Relaxed structures: I41/amd Sn(100) on Pnma Pt2Ge3(100)

6 cells of Sn(100) on 5 of Pt2Ge3(100), with [001] along [001]; the film is strained by −1.9% and −2.6% in the plane and +1.6% along its normal. The learned potential PET-MAD placed the film on the substrate, for up to three pairs of terminations. DFT then relaxed up to 6 Å on each side of the interface, with the rest of the substrate held and the rest of the film rigid, and the same atoms of each slab alone.

The interface (Ge60Pt40Sn48), relaxed in r2SCAN+rVV10:
148
Lattice="0 6.2045 0 -17.1704 0 0 0 0 40.32" pbc="T T F"
Ge -14.59 0.494 7.068
Ge -11.155 0.494 7.068
Ge -7.721 0.494 7.068
Ge -4.287 0.494 7.068
Ge -0.853 0.494 7.068
Ge -16.308 3.519 7.728
Ge -12.873 3.519 7.728
Ge -9.439 3.519 7.728
Ge -6.005 3.519 7.728
Ge -2.571 3.519 7.728
Pt -16.306 1.177 8.823
Pt -12.872 1.177 8.823
Pt -9.438 1.177 8.823
Pt -6.004 1.177 8.823
Pt -2.57 1.177 8.823
Pt -14.589 4.952 8.95
Pt -11.155 4.952 8.95
Pt -7.721 4.952 8.95
Pt -4.287 4.952 8.95
Pt -0.853 4.952 8.95
Ge -14.591 2.698 10.011
Ge -11.157 2.698 10.011
Ge -7.723 2.698 10.011
Ge -4.289 2.698 10.011
Ge -0.855 2.698 10.011
Ge -16.306 5.645 10.71
Ge -12.872 5.645 10.71
Ge -9.438 5.645 10.71
Ge -6.004 5.645 10.71
Ge -2.57 5.645 10.71
Pt -16.312 1.806 11.697
Pt -12.878 1.806 11.697
Pt -9.444 1.806 11.697
Pt -6.01 1.806 11.697
Pt -2.576 1.806 11.697
Ge -16.312 4.088 12.68
Ge -12.878 4.088 12.68
Ge -9.444 4.088 12.68
Ge -6.01 4.088 12.68
Ge -2.576 4.088 12.68
Ge -14.595 0.985 13.284
Ge -11.161 0.985 13.284
Ge -7.727 0.985 13.284
Ge -4.293 0.985 13.284
Ge -0.859 0.985 13.284
Pt -14.595 4.912 14.284
Pt -11.161 4.912 14.284
Pt -7.727 4.912 14.284
Pt -4.293 4.912 14.284
Pt -0.859 4.912 14.284
Ge -14.595 2.555 15.239
Ge -11.161 2.555 15.239
Ge -7.727 2.555 15.239
Ge -4.293 2.555 15.239
Ge -0.859 2.555 15.239
Ge -16.312 5.824 15.918
Ge -12.878 5.824 15.918
Ge -9.444 5.824 15.918
Ge -6.01 5.824 15.918
Ge -2.576 5.824 15.918
Pt -16.312 1.886 16.965
Pt -12.878 1.886 16.965
Pt -9.444 1.886 16.965
Pt -6.01 1.886 16.965
Pt -2.576 1.886 16.965
Pt -14.601 4.306 17.159
Pt -11.157 4.321 17.248
Pt -7.727 4.307 17.163
Pt -4.296 4.321 17.182
Pt -0.851 4.32 17.182
Ge -14.599 0.372 18.146
Ge -7.725 0.372 18.15
Ge -4.32 0.397 18.244
Ge -0.828 0.395 18.242
Ge -11.159 0.4 18.308
Ge -2.573 3.571 18.851
Ge -16.299 3.66 18.891
Ge -12.935 3.652 18.921
Ge -9.389 3.652 18.932
Ge -6.021 3.661 18.887
Pt -2.571 1.245 19.871
Pt -16.187 1.319 19.879
Pt -13.024 1.266 19.868
Pt -9.3 1.263 19.877
Pt -6.133 1.321 19.877
Ge -2.572 5.09 20.749
Ge -16.359 5.252 20.818
Ge -5.954 5.254 20.81
Ge -13.042 5.189 20.951
Ge -9.289 5.184 20.978
Ge -11.164 2.223 21.142
Ge -4.363 2.228 21.334
Ge -0.782 2.23 21.34
Ge -14.57 2.13 21.607
Ge -7.743 2.135 21.606
Pt -11.181 4.345 22.289
Pt -14.844 4.408 22.545
Pt -7.454 4.41 22.542
Pt -4.271 4.449 22.461
Pt -0.877 4.452 22.47
Sn -2.566 0.604 23.02
Sn -13.962 0.513 23.737
Sn -8.323 0.516 23.74
Sn -16.717 2.772 24.213
Sn -5.575 2.77 24.218
Sn -16.811 6.063 24.268
Sn -5.479 6.063 24.275
Sn -11.136 2.671 24.382
Sn -11.138 6.04 24.362
Sn -2.566 3.475 24.575
Sn -13.834 3.507 24.888
Sn -8.446 3.512 24.894
Sn -2.555 4.848 27.218
Sn -16.885 5.715 27.228
Sn -5.398 5.71 27.235
Sn -14.04 1.636 27.334
Sn -8.245 1.637 27.331
Sn -2.557 1.663 27.275
Sn -16.889 2.634 27.296
Sn -5.395 2.63 27.299
Sn -11.143 5.537 27.269
Sn -11.144 2.466 27.402
Sn -14.037 4.897 27.409
Sn -8.248 4.9 27.414
Sn -16.864 0.061 30.311
Sn -11.14 0.061 30.311
Sn -5.417 0.061 30.311
Sn -13.999 1.188 30.313
Sn -8.275 1.188 30.313
Sn -2.552 1.188 30.313
Sn -16.864 3.164 30.311
Sn -11.14 3.164 30.311
Sn -5.417 3.164 30.311
Sn -13.999 4.29 30.313
Sn -8.275 4.29 30.313
Sn -2.552 4.29 30.313
Sn -14.006 1.6 33.279
Sn -8.282 1.6 33.279
Sn -2.559 1.6 33.279
Sn -16.868 2.746 33.28
Sn -11.145 2.746 33.28
Sn -5.421 2.746 33.28
Sn -14.006 4.702 33.279
Sn -8.282 4.702 33.279
Sn -2.559 4.702 33.279
Sn -16.868 5.848 33.28
Sn -11.145 5.848 33.28
Sn -5.421 5.848 33.28

The strained slab of I41/amd Sn(100) alone (Sn48), relaxed in r2SCAN+rVV10:
48
Lattice="0 6.2045 0 -17.1704 0 0 0 0 22.4" pbc="T T F"
Sn -13.999 1.129 6.761
Sn -8.275 1.13 6.76
Sn -2.554 1.129 6.762
Sn -16.862 3.039 6.76
Sn -11.137 3.038 6.759
Sn -5.415 3.038 6.759
Sn -13.999 4.231 6.761
Sn -8.275 4.232 6.761
Sn -2.553 4.231 6.76
Sn -16.863 6.142 6.76
Sn -11.137 6.141 6.76
Sn -5.415 6.14 6.76
Sn -13.997 1.286 9.706
Sn -8.274 1.286 9.706
Sn -2.551 1.286 9.707
Sn -16.857 2.878 9.705
Sn -11.134 2.877 9.705
Sn -5.411 2.877 9.705
Sn -13.997 4.388 9.706
Sn -8.274 4.389 9.706
Sn -2.55 4.388 9.705
Sn -16.857 5.98 9.705
Sn -11.134 5.979 9.706
Sn -5.411 5.979 9.705
Sn -13.986 1.094 12.694
Sn -8.263 1.094 12.694
Sn -2.539 1.094 12.694
Sn -16.851 3.07 12.692
Sn -11.128 3.07 12.692
Sn -5.404 3.07 12.692
Sn -13.986 4.196 12.694
Sn -8.263 4.196 12.694
Sn -2.539 4.196 12.694
Sn -16.851 6.172 12.692
Sn -11.128 6.172 12.692
Sn -5.404 6.172 12.692
Sn -13.993 1.506 15.661
Sn -8.27 1.506 15.661
Sn -2.546 1.506 15.661
Sn -16.855 2.653 15.661
Sn -11.132 2.653 15.661
Sn -5.409 2.653 15.661
Sn -13.993 4.608 15.661
Sn -8.27 4.608 15.661
Sn -2.546 4.608 15.661
Sn -16.855 5.755 15.661
Sn -11.132 5.755 15.661
Sn -5.409 5.755 15.661

The interface (Ge60Pt40Sn48), relaxed in r2SCAN+rVV10:
148
Lattice="0 6.2045 0 -17.1704 0 0 0 0 40.32" pbc="T T F"
Pt -16.311 1.906 6.918
Pt -12.877 1.906 6.918
Pt -9.442 1.906 6.918
Pt -6.008 1.906 6.918
Pt -2.574 1.906 6.918
Ge -16.311 4.194 7.572
Ge -12.877 4.194 7.572
Ge -9.443 4.194 7.572
Ge -6.009 4.194 7.572
Ge -2.575 4.194 7.572
Ge -14.594 0.984 8.274
Ge -11.159 0.984 8.274
Ge -7.725 0.984 8.274
Ge -4.291 0.984 8.274
Ge -0.857 0.984 8.274
Pt -14.594 4.91 9.243
Pt -11.16 4.91 9.243
Pt -7.726 4.91 9.243
Pt -4.292 4.91 9.243
Pt -0.858 4.91 9.243
Ge -14.594 2.553 10.219
Ge -11.16 2.553 10.219
Ge -7.726 2.553 10.219
Ge -4.292 2.553 10.219
Ge -0.858 2.553 10.219
Ge -16.309 5.805 10.911
Ge -12.875 5.805 10.911
Ge -9.441 5.805 10.911
Ge -6.007 5.805 10.911
Ge -2.573 5.805 10.911
Pt -16.312 1.886 11.938
Pt -12.878 1.886 11.938
Pt -9.444 1.886 11.938
Pt -6.01 1.886 11.938
Pt -2.576 1.886 11.938
Pt -14.595 4.319 12.158
Pt -11.161 4.319 12.158
Pt -7.727 4.319 12.158
Pt -4.293 4.319 12.158
Pt -0.859 4.319 12.158
Ge -14.595 0.381 13.205
Ge -11.161 0.381 13.205
Ge -7.727 0.381 13.205
Ge -4.293 0.381 13.205
Ge -0.859 0.381 13.205
Ge -16.312 3.65 13.884
Ge -12.878 3.65 13.884
Ge -9.444 3.65 13.884
Ge -6.01 3.65 13.884
Ge -2.576 3.65 13.884
Pt -16.312 1.293 14.839
Pt -12.878 1.293 14.839
Pt -9.444 1.293 14.839
Pt -6.01 1.293 14.839
Pt -2.576 1.293 14.839
Ge -16.312 5.219 15.839
Ge -12.878 5.219 15.839
Ge -9.444 5.219 15.839
Ge -6.01 5.219 15.839
Ge -2.576 5.219 15.839
Ge -14.595 2.117 16.443
Ge -11.161 2.117 16.443
Ge -7.727 2.117 16.443
Ge -4.293 2.117 16.443
Ge -0.859 2.117 16.443
Pt -14.608 4.393 17.428
Pt -11.146 4.386 17.435
Pt -7.727 4.386 17.436
Pt -4.305 4.387 17.438
Pt -0.847 4.394 17.431
Ge -11.119 0.527 18.382
Ge -7.723 0.527 18.383
Ge -4.326 0.526 18.384
Ge -14.609 0.552 18.402
Ge -0.844 0.555 18.408
Ge -12.876 3.437 19.008
Ge -2.583 3.45 19.027
Ge -16.309 3.454 19.067
Ge -9.44 3.461 19.09
Ge -6.01 3.455 19.083
Pt -12.84 1.24 20.124
Pt -2.615 1.241 20.13
Pt -9.421 1.213 20.157
Pt -6.022 1.212 20.157
Pt -16.305 1.273 20.233
Pt -11.196 4.939 20.318
Pt -7.714 4.949 20.33
Pt -4.286 4.944 20.342
Pt -14.565 4.956 20.266
Pt -0.877 4.957 20.268
Ge -11.126 2.599 21.429
Ge -7.719 2.643 21.433
Ge -4.324 2.601 21.434
Ge -14.504 2.661 21.431
Ge -0.936 2.658 21.427
Ge -16.306 5.595 21.882
Ge -12.916 5.708 21.921
Ge -2.532 5.706 21.921
Ge -9.467 5.655 21.959
Ge -6.01 5.692 22.003
Sn -10.632 2.288 24.235
Sn -4.727 2.279 24.235
Sn -7.675 2.904 24.241
Sn -13.561 3.043 24.157
Sn -1.799 3.027 24.162
Sn -16.261 5.085 24.515
Sn -1.958 6.145 24.53
Sn -13.385 6.154 24.54
Sn -10.486 5.346 24.583
Sn -4.838 5.324 24.632
Sn -16.261 1.932 24.745
Sn -7.656 6.123 24.659
Sn -13.402 3.567 27.326
Sn -1.938 3.553 27.33
Sn -10.539 1.547 27.385
Sn -4.807 1.534 27.385
Sn -7.672 3.639 27.363
Sn -13.367 0.502 27.547
Sn -1.979 0.487 27.541
Sn -7.676 0.573 27.543
Sn -10.549 4.6 27.55
Sn -16.259 1.39 27.592
Sn -16.256 4.505 27.552
Sn -4.786 4.582 27.562
Sn -13.391 0.016 30.48
Sn -7.667 0.016 30.48
Sn -1.944 0.016 30.48
Sn -16.256 1.992 30.478
Sn -10.532 1.992 30.478
Sn -4.809 1.992 30.478
Sn -13.391 3.118 30.48
Sn -7.667 3.118 30.48
Sn -1.944 3.118 30.48
Sn -16.256 5.094 30.478
Sn -10.532 5.094 30.478
Sn -4.809 5.094 30.478
Sn -13.397 0.428 33.446
Sn -7.674 0.428 33.446
Sn -1.95 0.428 33.446
Sn -16.26 1.575 33.447
Sn -10.537 1.575 33.447
Sn -4.813 1.575 33.447
Sn -13.397 3.53 33.446
Sn -7.674 3.53 33.446
Sn -1.95 3.53 33.446
Sn -16.26 4.677 33.447
Sn -10.537 4.677 33.447
Sn -4.813 4.677 33.447
